Relaxed structures from a DFT study of a vacancy of Mo beside an adatom of H in free-standing monolayer 2H-MoSe2

They can include metastable forms and reference structures, such as a clean host or a free molecule. Learned potentials proposed many of the starting structures, and made any amorphous part.

A slab (HMo35Se72, charge +1, net moment 2 μB), relaxed in rev-vdW-DF2:
108
Lattice="19.8217 0 0 -9.9108 17.1661 0 0 0 19" pbc="T T F"
Se 3.29 1.897 7.194
Se 6.612 1.907 7.199
Se 9.915 1.907 7.212
Se 13.216 1.899 7.229
Se 16.533 1.87 7.25
Se 0.016 1.974 7.212
Se -1.655 4.777 7.197
Se 1.659 4.825 7.171
Se 4.961 4.77 7.195
Se 8.262 4.768 7.205
Se 11.561 4.763 7.209
Se 14.863 4.751 7.215
Se -3.309 7.631 7.199
Se -0.001 7.646 7.196
Se 3.311 7.645 7.201
Se 6.611 7.632 7.209
Se 9.907 7.629 7.21
Se 13.208 7.625 7.203
Se -4.96 10.489 7.202
Se -1.65 10.495 7.202
Se 1.659 10.501 7.211
Se 4.96 10.497 7.224
Se 8.254 10.494 7.232
Se 11.547 10.495 7.22
Se -3.296 13.346 7.204
Se -6.613 13.355 7.214
Se 0.01 13.355 7.213
Se 3.317 13.359 7.24
Se -4.91 16.191 7.186
Se -1.639 16.211 7.207
Se 1.659 16.213 7.226
Se 6.616 13.359 7.275
Se 9.89 13.379 7.261
Se -8.242 16.227 7.275
Se 4.965 16.211 7.273
Se 8.43 16.308 7.603
Mo 1.645 2.934 8.847
Mo 6.617 0.003 8.876
Mo 9.91 0.003 8.889
Mo 13.199 0.005 8.917
Mo -1.669 2.893 8.897
Mo 4.951 2.857 8.865
Mo 8.257 2.86 8.879
Mo 11.56 2.862 8.892
Mo 14.866 2.851 8.906
Mo 0.004 5.737 8.867
Mo 3.312 5.732 8.868
Mo 6.606 5.719 8.877
Mo 9.91 5.72 8.881
Mo 13.212 5.721 8.881
Mo 16.513 5.727 8.876
Mo -1.656 8.586 8.873
Mo 1.653 8.588 8.876
Mo 4.958 8.581 8.886
Mo 8.259 8.577 8.892
Mo 11.561 8.578 8.882
Mo 14.862 8.58 8.875
Mo -3.304 11.44 8.876
Mo 0 11.444 8.882
Mo 3.303 11.442 8.899
Mo 6.603 11.425 8.918
Mo 9.903 11.443 8.913
Mo 13.215 11.437 8.882
Mo -4.944 14.302 8.881
Mo -1.649 14.304 8.882
Mo 1.65 14.305 8.901
Mo 4.95 14.3 8.942
Mo 11.57 14.27 8.925
Mo -6.557 17.123 8.859
Mo 8.239 14.257 8.996
Mo 6.562 17.161 8.987
Se 0.021 1.897 10.441
Se 3.275 1.895 10.516
Se 6.599 1.912 10.548
Se 1.655 4.801 10.549
Se 4.953 4.761 10.544
Se -3.306 7.634 10.549
Se -0.003 7.639 10.547
Se -8.235 16.21 10.503
Se 9.902 1.912 10.561
Se 13.199 1.92 10.581
Se 16.523 1.94 10.604
Se -1.647 4.803 10.556
Se 8.256 4.767 10.553
Se 11.559 4.773 10.558
Se 14.863 4.779 10.558
Se 3.302 7.628 10.551
Se 6.605 7.617 10.559
Se 9.914 7.621 10.559
Se 13.215 7.627 10.554
Se -4.952 10.483 10.552
Se -1.655 10.487 10.551
Se 1.643 10.484 10.56
Se 4.941 10.467 10.577
Se 8.259 10.464 10.583
Se 11.571 10.476 10.563
Se -6.574 13.332 10.571
Se -3.296 13.343 10.554
Se -0.008 13.346 10.563
Se 3.28 13.337 10.588
Se 6.568 13.295 10.626
Se 9.937 13.321 10.622
Se -4.929 16.201 10.562
Se -1.653 16.211 10.556
Se 1.627 16.211 10.577
Se 4.892 16.207 10.623
Se 8.227 16.189 10.736
H 7.331 15.676 11.829

A slab (HMo35Se72, net moment 3 μB), relaxed in rev-vdW-DF2:
108
Lattice="19.8217 0 0 -9.9108 17.1661 0 0 0 19" pbc="T T F"
Se 0.055 1.937 7.209
Se 3.326 1.918 7.182
Se 6.623 1.91 7.2
Se 9.923 1.905 7.214
Se 13.229 1.891 7.235
Se 14.874 4.74 7.218
Se -1.641 4.76 7.202
Se 1.666 4.814 7.174
Se 4.967 4.782 7.199
Se 8.268 4.771 7.207
Se 11.57 4.761 7.214
Se -3.307 7.625 7.204
Se -0.002 7.639 7.2
Se 3.307 7.644 7.203
Se 6.612 7.637 7.214
Se 9.91 7.632 7.214
Se 13.212 7.624 7.208
Se -4.967 10.495 7.206
Se -1.657 10.493 7.204
Se 1.649 10.496 7.214
Se 4.949 10.492 7.226
Se 8.251 10.499 7.237
Se 11.545 10.502 7.223
Se 3.301 13.349 7.244
Se -6.629 13.372 7.214
Se -3.308 13.351 7.205
Se -0.001 13.351 7.215
Se -4.935 16.206 7.185
Se -1.646 16.21 7.206
Se 1.651 16.206 7.229
Se -8.27 16.261 7.249
Se 16.559 1.848 7.269
Se 6.592 13.347 7.272
Se 9.878 13.387 7.269
Se 4.943 16.19 7.269
Se 8.395 16.282 7.617
Mo 1.695 2.921 8.845
Mo 3.353 0.013 8.859
Mo 6.615 0 8.873
Mo 9.905 -0.001 8.889
Mo 14.88 2.843 8.91
Mo -1.618 2.881 8.902
Mo 4.97 2.871 8.866
Mo 8.268 2.862 8.879
Mo 11.57 2.857 8.893
Mo -3.3 5.717 8.878
Mo 0.008 5.731 8.869
Mo 3.311 5.739 8.872
Mo 6.614 5.725 8.878
Mo 9.917 5.721 8.883
Mo 13.222 5.716 8.883
Mo -1.656 8.584 8.874
Mo 1.649 8.585 8.879
Mo 4.952 8.58 8.889
Mo 8.26 8.581 8.894
Mo 11.565 8.581 8.885
Mo 14.863 8.582 8.877
Mo -3.31 11.443 8.877
Mo -0.009 11.442 8.884
Mo 3.291 11.434 8.903
Mo 6.587 11.42 8.921
Mo 9.901 11.446 8.915
Mo -6.613 11.451 8.884
Mo -4.957 14.312 8.877
Mo -1.657 14.304 8.881
Mo 1.637 14.299 8.904
Mo 4.93 14.287 8.948
Mo 11.559 14.304 8.913
Mo 3.282 17.16 8.921
Mo 8.203 14.232 9.004
Mo 6.536 17.116 8.987
Se 0.039 1.86 10.437
Se 3.31 1.917 10.529
Se 6.61 1.911 10.545
Se 4.96 4.771 10.545
Se -3.304 7.628 10.547
Se -0.004 7.633 10.547
Se -3.31 13.35 10.549
Se -8.288 16.27 10.476
Se 9.908 1.909 10.56
Se 13.211 1.913 10.581
Se 16.551 1.916 10.591
Se -1.635 4.79 10.556
Se 1.66 4.787 10.551
Se 8.263 4.768 10.552
Se 11.568 4.77 10.558
Se 14.875 4.769 10.56
Se 3.297 7.627 10.555
Se 6.606 7.621 10.559
Se 9.917 7.624 10.559
Se 13.219 7.626 10.554
Se -4.959 10.491 10.551
Se -1.664 10.487 10.552
Se 1.632 10.479 10.563
Se 4.93 10.461 10.58
Se 8.257 10.47 10.583
Se 11.57 10.483 10.564
Se -0.022 13.343 10.564
Se 3.262 13.327 10.593
Se 6.544 13.277 10.639
Se 9.938 13.336 10.614
Se -6.595 13.36 10.563
Se -4.95 16.215 10.555
Se -1.663 16.211 10.556
Se 1.617 16.206 10.579
Se 4.871 16.189 10.634
Se 8.203 16.161 10.735
H 7.302 15.65 11.826

A slab (HMo35Se72, charge -1, net moment 4 μB), relaxed in rev-vdW-DF2:
108
Lattice="19.8217 0 0 -9.9108 17.1661 0 0 0 19" pbc="T T F"
Se 3.305 1.908 7.226
Se 6.614 1.905 7.232
Se 9.918 1.905 7.242
Se -1.645 4.763 7.24
Se 1.651 4.797 7.217
Se 4.957 4.776 7.232
Se 8.263 4.771 7.239
Se 11.568 4.766 7.247
Se -3.303 7.627 7.242
Se -0.003 7.635 7.238
Se 3.303 7.639 7.236
Se 6.609 7.637 7.243
Se 9.911 7.636 7.247
Se 13.215 7.63 7.246
Se -4.957 10.492 7.241
Se -1.652 10.49 7.238
Se 1.65 10.493 7.242
Se -3.3 13.346 7.238
Se 0.001 13.348 7.241
Se -6.609 13.36 7.24
Se -4.931 16.198 7.216
Se -1.644 16.207 7.235
Se 1.651 16.206 7.25
Se 0.025 1.878 7.295
Se 13.225 1.898 7.262
Se 16.537 1.872 7.288
Se 14.874 4.755 7.254
Se 4.95 10.493 7.25
Se 8.255 10.504 7.263
Se 11.555 10.504 7.255
Se 3.302 13.35 7.263
Se 6.594 13.353 7.273
Se 9.889 13.385 7.288
Se -8.271 16.248 7.297
Se 4.95 16.2 7.272
Se 8.357 16.269 7.521
Mo -1.647 2.884 8.934
Mo 1.676 2.912 8.894
Mo 4.962 2.865 8.898
Mo 8.262 2.86 8.908
Mo 11.563 2.858 8.92
Mo 14.871 2.857 8.937
Mo -3.297 5.726 8.918
Mo 0.004 5.73 8.91
Mo 3.303 5.734 8.905
Mo 6.607 5.725 8.908
Mo 9.913 5.723 8.914
Mo 13.219 5.722 8.918
Mo -4.953 8.585 8.914
Mo -1.653 8.586 8.912
Mo 1.649 8.587 8.911
Mo 4.95 8.582 8.916
Mo 8.257 8.585 8.921
Mo 11.565 8.587 8.918
Mo -6.6 11.448 8.919
Mo -3.302 11.441 8.912
Mo -0.004 11.442 8.914
Mo 3.294 11.437 8.925
Mo 6.587 11.434 8.938
Mo 9.909 11.45 8.938
Mo -8.237 14.297 8.934
Mo -4.947 14.305 8.91
Mo -1.65 14.301 8.911
Mo 1.64 14.3 8.925
Mo -6.55 17.161 8.895
Mo -3.293 17.159 8.904
Mo -0.003 17.162 8.915
Mo 3.285 17.154 8.937
Mo 8.206 14.244 8.989
Mo 4.939 14.296 8.953
Mo 6.528 17.15 8.988
Se 0.032 1.86 10.505
Se -8.283 16.263 10.505
Se 3.302 1.906 10.562
Se 6.605 1.906 10.574
Se 9.905 1.907 10.585
Se 13.207 1.908 10.601
Se 16.531 1.921 10.618
Se -1.637 4.783 10.599
Se 1.654 4.783 10.589
Se 4.954 4.767 10.575
Se 8.258 4.767 10.58
Se 11.563 4.77 10.587
Se 14.871 4.775 10.594
Se -3.301 7.633 10.588
Se -0.001 7.634 10.583
Se 3.298 7.628 10.584
Se 6.604 7.625 10.586
Se 9.913 7.629 10.588
Se 13.218 7.631 10.587
Se -4.951 10.491 10.588
Se -1.654 10.489 10.586
Se 1.64 10.484 10.591
Se 4.936 10.472 10.601
Se 8.256 10.483 10.602
Se 11.571 10.491 10.594
Se -3.3 13.349 10.583
Se -0.012 13.345 10.591
Se 3.276 13.336 10.606
Se 6.56 13.304 10.643
Se -6.587 13.357 10.599
Se 9.929 13.355 10.619
Se -4.941 16.207 10.589
Se -1.656 16.208 10.584
Se 1.626 16.205 10.6
Se 4.89 16.195 10.643
Se 8.245 16.205 10.68
H 7.352 15.69 11.784

A slab (HMo35Se72, charge -2, net moment 1 μB), relaxed in rev-vdW-DF2:
108
Lattice="19.8217 0 0 -9.9108 17.1661 0 0 0 19" pbc="T T F"
Se -0.04 2.048 7.2
Se -1.672 4.813 7.248
Se 1.641 4.845 7.22
Se -0.001 7.669 7.246
Se 3.199 1.833 7.299
Se 6.571 1.887 7.26
Se 9.897 1.9 7.265
Se 13.21 1.901 7.275
Se 16.511 1.897 7.273
Se 4.926 4.743 7.253
Se 8.24 4.755 7.263
Se 11.552 4.762 7.265
Se 14.861 4.768 7.268
Se 6.599 7.622 7.266
Se 9.901 7.625 7.27
Se 13.21 7.63 7.269
Se -3.304 7.65 7.252
Se 3.307 7.656 7.254
Se -4.944 10.488 7.262
Se -1.637 10.504 7.259
Se 1.669 10.513 7.26
Se 4.969 10.509 7.272
Se 8.259 10.493 7.29
Se 11.558 10.491 7.287
Se -6.599 13.333 7.295
Se -3.281 13.336 7.265
Se 0.022 13.357 7.263
Se 3.336 13.369 7.284
Se 6.651 13.38 7.309
Se 9.917 13.356 7.317
Se -4.91 16.162 7.255
Se -1.635 16.201 7.264
Se 1.67 16.212 7.269
Se 4.998 16.224 7.3
Se -8.257 16.177 7.375
Se 8.482 16.336 7.57
Mo 4.908 2.832 8.92
Mo 8.232 2.845 8.931
Mo 11.547 2.856 8.938
Mo 14.855 2.863 8.946
Mo 18.11 2.922 8.921
Mo 1.541 2.967 8.896
Mo 3.297 5.748 8.919
Mo 6.581 5.705 8.928
Mo 9.895 5.712 8.935
Mo 13.205 5.721 8.935
Mo -3.314 5.762 8.931
Mo -0.001 5.774 8.915
Mo -4.948 8.587 8.935
Mo -1.649 8.603 8.929
Mo 1.653 8.607 8.927
Mo 4.954 8.593 8.935
Mo 8.248 8.569 8.945
Mo 11.558 8.573 8.943
Mo -3.285 11.436 8.938
Mo 0.016 11.453 8.935
Mo 3.314 11.453 8.944
Mo -1.631 14.294 8.938
Mo 1.665 14.308 8.944
Mo -6.574 17.016 8.942
Mo -3.286 17.146 8.935
Mo 0.008 17.159 8.937
Mo 16.505 0.035 8.997
Mo -6.577 11.414 8.951
Mo 6.605 11.444 8.962
Mo 9.908 11.429 8.974
Mo 11.581 14.218 9.009
Mo -4.912 14.278 8.953
Mo 4.975 14.315 8.97
Mo 8.285 14.268 9.02
Mo 3.303 17.163 8.952
Se -0.016 1.939 10.501
Se 3.184 1.852 10.535
Se 6.562 1.895 10.597
Se 9.89 1.903 10.604
Se 13.201 1.913 10.615
Se 16.519 1.954 10.635
Se 4.918 4.739 10.591
Se -1.657 4.814 10.596
Se 1.637 4.824 10.598
Se 8.234 4.754 10.598
Se 11.551 4.765 10.605
Se 14.862 4.782 10.605
Se -3.297 7.647 10.61
Se 3.299 7.641 10.599
Se 6.59 7.609 10.605
Se 9.902 7.614 10.61
Se 13.217 7.624 10.606
Se 0.001 7.657 10.6
Se -4.931 10.476 10.62
Se -1.634 10.495 10.608
Se 1.66 10.499 10.61
Se 4.951 10.486 10.621
Se 8.249 10.465 10.63
Se 11.576 10.469 10.623
Se -6.553 13.302 10.642
Se -3.268 13.332 10.619
Se 0.017 13.351 10.613
Se 3.311 13.355 10.622
Se -4.906 16.173 10.634
Se -1.638 16.203 10.608
Se 1.652 16.212 10.618
Se 4.947 16.226 10.643
Se 6.605 13.334 10.655
Se 9.933 13.308 10.682
Se -8.153 16.116 10.671
Se 8.337 16.255 10.684
H 7.446 15.751 11.8
